Relaxed structures from a DFT study of Al at the coincidence interface of Cu(111) with C-terminated 3C-SiC(-1-1-1)

They can include metastable forms and reference structures, such as a clean host or a free molecule. Learned potentials proposed many of the starting structures, and made any amorphous part.

A slab (AlC36Cu90Si36, net moment 5.9 μB), relaxed in r2SCAN with the first 31 atoms held:
163
Lattice="8.8487 2.1895 0 -6.3205 6.5684 0 0 0 35.66" pbc="T T F"
C 0.001 0 13.914
C 5.888 1.47 13.917
C -2.095 2.189 13.915
C 0.859 2.925 13.917
C 3.794 3.649 13.915
C -1.263 5.109 13.92
C 1.683 5.848 13.915
C 4.634 6.553 13.917
C -3.376 7.29 13.915
Si -0.4 1.71 14.564
Si 2.542 2.425 14.586
Si 5.479 3.177 14.586
Si -2.523 3.885 14.578
Si 0.427 4.629 14.578
Si 3.36 5.345 14.586
Si -4.638 6.062 14.564
Si -1.692 6.812 14.578
Si 1.25 7.555 14.564
Cu 0.001 0 16.609
Cu 1.297 2.202 16.744
Cu 6.296 2.211 16.744
Cu 3.789 6.535 16.744
Cu -1.202 2.198 16.786
Cu 3.759 2.184 16.779
Cu 2.542 4.412 16.779
Cu 5.08 4.352 16.779
Cu -3.814 6.511 16.786
Cu 1.227 6.617 16.786
Cu -2.509 4.326 16.877
Cu 0.038 4.421 16.877
Cu -1.317 6.58 16.877
Al 4.215 1.947 5.269
C 3.004 0.783 6.325
C 5.827 1.48 6.325
C 3.811 3.576 6.325
C 0 0.005 6.466
C 0.848 2.919 6.537
C -4.208 4.378 6.467
C 6.739 4.376 6.537
C -1.264 5.114 6.537
C 1.684 5.836 6.466
Si 3.385 5.3 6.85
Si -4.595 6.12 6.85
Si 1.213 7.557 6.85
Si -0.419 1.7 6.951
Si 2.517 2.437 7.039
Si 5.487 3.171 7.039
Si -2.53 3.893 6.952
Si 0.425 4.626 6.952
Si -1.682 6.8 7.04
C 3.377 5.338 8.821
C -4.623 6.093 8.82
C 1.25 7.546 8.82
C -0.42 1.702 8.889
C 2.532 2.433 8.913
C 5.476 3.159 8.913
C -2.528 3.892 8.89
C 0.424 4.625 8.89
C -1.687 6.815 8.914
Si 2.951 7.055 9.43
Si 1.266 1.206 9.5
Si 4.213 1.946 9.535
Si 7.168 2.667 9.5
Si -0.84 3.407 9.505
Si 2.115 4.146 9.501
Si 5.049 4.869 9.501
Si -2.959 5.595 9.502
Si 0.008 6.333 9.502
C 1.265 1.212 11.391
C 4.211 1.946 11.412
C 7.167 2.672 11.391
C -0.837 3.407 11.396
C 2.112 4.144 11.393
C 5.056 4.865 11.393
C -2.954 5.591 11.393
C 0.002 6.331 11.393
C 2.951 7.055 11.353
Si 5.9 1.464 12.03
Si -2.101 2.189 12.022
Si 0.851 2.92 12.023
Si 3.793 3.652 12.03
Si -1.263 5.111 12.028
Si 1.688 5.848 12.019
Si 4.628 6.565 12.019
Si -3.374 7.291 12.029
Si 2.531 8.752 12.012
Cu 0.018 1.45 18.833
Cu -5.07 5.825 18.832
Cu 1.263 8.044 18.833
Cu 2.539 1.444 18.87
Cu 5.06 1.478 18.889
Cu -1.25 3.644 18.9
Cu 1.282 3.634 18.89
Cu 3.793 3.646 18.887
Cu 6.327 3.662 18.871
Cu -2.535 5.825 18.9
Cu -0.003 5.849 18.901
Cu 2.514 5.834 18.871
Cu 5.038 5.828 18.889
Cu 1.261 0.716 20.916
Cu -2.533 2.916 20.946
Cu 0.007 2.903 20.939
Cu 2.534 2.902 20.945
Cu 5.057 2.922 20.946
Cu 7.587 2.916 20.918
Cu -3.806 5.101 20.937
Cu 1.263 5.097 20.946
Cu 3.78 5.1 20.944
Cu -2.525 7.293 20.945
Cu 0.002 7.303 20.939
Cu 2.521 7.295 20.917
Cu -1.265 5.102 20.954
Cu -1.27 2.178 22.998
Cu 1.262 2.17 22.999
Cu 3.792 2.178 23.012
Cu 6.317 2.183 22.998
Cu -2.538 4.372 23.003
Cu -0.004 4.363 23.003
Cu 2.521 4.361 23.004
Cu 5.046 4.372 23.006
Cu -3.799 6.56 22.996
Cu -1.265 6.562 23.003
Cu 1.26 6.557 22.994
Cu 3.78 6.559 22.994
Cu 2.521 8.747 22.989
Cu -0.01 1.443 25.061
Cu 2.524 1.447 25.076
Cu 5.049 1.447 25.076
Cu -1.274 3.635 25.063
Cu 1.259 3.627 25.064
Cu 3.784 3.633 25.076
Cu 6.305 3.634 25.062
Cu -5.065 5.829 25.056
Cu -2.535 5.835 25.064
Cu -0.005 5.824 25.063
Cu 2.521 5.822 25.057
Cu 5.045 5.83 25.062
Cu 1.254 8.013 25.056
Cu 1.26 0.714 27.119
Cu -2.54 2.896 27.111
Cu -0.011 2.901 27.112
Cu 7.569 2.9 27.106
Cu -3.8 5.093 27.108
Cu -1.278 5.088 27.113
Cu 1.254 5.082 27.109
Cu 3.782 5.082 27.119
Cu -0.017 7.279 27.121
Cu 2.517 7.277 27.105
Cu 2.536 2.887 27.157
Cu 5.026 2.888 27.155
Cu -2.536 7.302 27.159
Cu 1.228 2.167 29.132
Cu 6.333 2.165 29.13
Cu 2.506 4.379 29.132
Cu 5.056 4.378 29.132
Cu -3.816 6.528 29.131
Cu -1.26 6.524 29.135
Cu -1.285 2.167 29.158
Cu -0.007 4.348 29.161
Cu -2.536 4.365 29.16
Cu 3.779 6.542 29.157
Cu 1.251 6.551 29.158
Cu 2.523 8.735 29.156

A slab (AlC36Cu90Si36, net moment 8.8 μB), relaxed in r2SCAN with the first 31 atoms held:
163
Lattice="8.8487 2.1895 0 -6.3205 6.5684 0 0 0 35.66" pbc="T T F"
C 0.001 0 13.914
C 5.888 1.47 13.917
C -2.095 2.189 13.915
C 0.859 2.925 13.917
C 3.794 3.649 13.915
C -1.263 5.109 13.92
C 1.683 5.848 13.915
C 4.634 6.553 13.917
C -3.376 7.29 13.915
Si -0.4 1.71 14.564
Si 2.542 2.425 14.586
Si 5.479 3.177 14.586
Si -2.523 3.885 14.578
Si 0.427 4.629 14.578
Si 3.36 5.345 14.586
Si -4.638 6.062 14.564
Si -1.692 6.812 14.578
Si 1.25 7.555 14.564
Cu 0.001 0 16.609
Cu 1.297 2.202 16.744
Cu 6.296 2.211 16.744
Cu 3.789 6.535 16.744
Cu -1.202 2.198 16.786
Cu 3.759 2.184 16.779
Cu 2.542 4.412 16.779
Cu 5.08 4.352 16.779
Cu -3.814 6.511 16.786
Cu 1.227 6.617 16.786
Cu -2.509 4.326 16.877
Cu 0.038 4.421 16.877
Cu -1.317 6.58 16.877
C 2.951 0.73 6.502
C -2.106 2.189 6.502
C 0.844 2.919 6.502
C 3.794 3.648 6.501
C -4.212 4.378 6.502
C -1.263 5.108 6.503
C 1.687 5.838 6.502
C -6.319 6.568 6.501
C -0.42 8.027 6.502
Si -0.42 1.703 6.937
Si 2.529 2.433 6.938
Si 5.479 3.162 6.938
Si -2.527 3.891 6.938
Si 0.423 4.622 6.938
Si 3.373 5.351 6.938
Si -4.634 6.081 6.937
Si -1.685 6.811 6.938
Si 1.265 7.541 6.937
C -0.42 1.703 8.881
C 2.529 2.433 8.881
C 5.478 3.161 8.881
C -2.526 3.891 8.882
C 0.423 4.623 8.882
C 3.373 5.352 8.881
C -4.633 6.082 8.881
C -1.685 6.811 8.882
C 1.265 7.541 8.881
Si 1.265 1.216 9.495
Si 4.213 1.945 9.497
Si 7.165 2.676 9.495
Si -0.84 3.406 9.498
Si 2.109 4.137 9.497
Si 5.059 4.864 9.497
Si -2.948 5.593 9.498
Si 0 6.326 9.498
Si 2.951 7.055 9.495
C 1.266 1.216 11.391
C 4.211 1.945 11.393
C 7.165 2.676 11.391
C -0.837 3.407 11.393
C 2.11 4.139 11.393
C 5.061 4.863 11.393
C -2.949 5.591 11.393
C -0.001 6.328 11.394
C 2.951 7.055 11.391
Si 0.001 0 12.016
Si 5.897 1.464 12.023
Si -2.1 2.19 12.023
Si 0.85 2.92 12.023
Si 3.794 3.649 12.024
Si -1.263 5.109 12.028
Si 1.684 5.843 12.023
Si 4.634 6.563 12.023
Si -3.372 7.293 12.023
Cu 0.016 1.451 18.832
Cu -5.072 5.827 18.831
Cu 1.26 8.046 18.833
Cu 2.537 1.445 18.87
Cu 5.058 1.479 18.89
Cu -1.251 3.645 18.9
Cu 1.281 3.635 18.889
Cu 3.792 3.647 18.888
Cu 6.324 3.662 18.87
Cu -2.537 5.826 18.9
Cu -0.004 5.85 18.901
Cu 2.512 5.835 18.869
Cu 5.036 5.829 18.888
Cu 1.26 0.72 20.916
Cu -2.533 2.92 20.944
Cu 0.006 2.907 20.935
Cu 2.534 2.906 20.945
Cu 5.058 2.926 20.947
Cu 7.586 2.92 20.918
Cu -3.808 5.104 20.934
Cu 1.262 5.101 20.945
Cu 3.78 5.103 20.943
Cu -2.528 7.295 20.946
Cu 0.001 7.305 20.941
Cu 2.519 7.298 20.915
Cu -1.266 5.106 20.953
Cu -1.269 2.18 22.995
Cu 1.259 2.173 22.996
Cu 3.792 2.18 23.008
Cu 6.319 2.184 23.001
Cu -2.542 4.376 22.999
Cu -0.006 4.365 23
Cu 2.523 4.364 23.003
Cu 5.05 4.375 23.005
Cu -3.804 6.56 22.996
Cu -1.269 6.562 23.005
Cu 1.258 6.557 22.997
Cu 3.778 6.559 22.995
Cu 2.519 8.744 22.99
Cu -0.009 1.439 25.06
Cu 2.524 1.448 25.067
Cu 5.051 1.45 25.075
Cu -1.282 3.642 25.061
Cu 1.26 3.638 25.062
Cu 3.788 3.641 25.07
Cu 6.309 3.639 25.067
Cu -5.067 5.824 25.062
Cu -2.543 5.833 25.068
Cu -0.009 5.83 25.068
Cu 2.521 5.827 25.064
Cu 5.042 5.833 25.064
Cu 1.255 8.011 25.067
Cu 1.259 0.705 27.128
Cu -2.556 2.904 27.129
Al -0.014 2.904 27.147
Cu 2.527 2.907 27.13
Cu 5.044 2.904 27.132
Cu 7.565 2.894 27.129
Cu -3.805 5.094 27.127
Cu -1.284 5.105 27.132
Cu 1.257 5.106 27.131
Cu 3.778 5.098 27.127
Cu -2.538 7.286 27.132
Cu -0.013 7.284 27.134
Cu 2.518 7.285 27.126
Cu -1.285 2.17 29.204
Cu 1.255 2.171 29.204
Cu 3.78 2.171 29.177
Cu 6.303 2.172 29.178
Cu -2.542 4.36 29.177
Cu -0.013 4.369 29.205
Cu 2.512 4.365 29.176
Cu 5.034 4.359 29.174
Cu -3.798 6.549 29.173
Cu -1.275 6.555 29.179
Cu 1.253 6.56 29.175
Cu 3.779 6.554 29.168
Cu 2.516 8.745 29.175
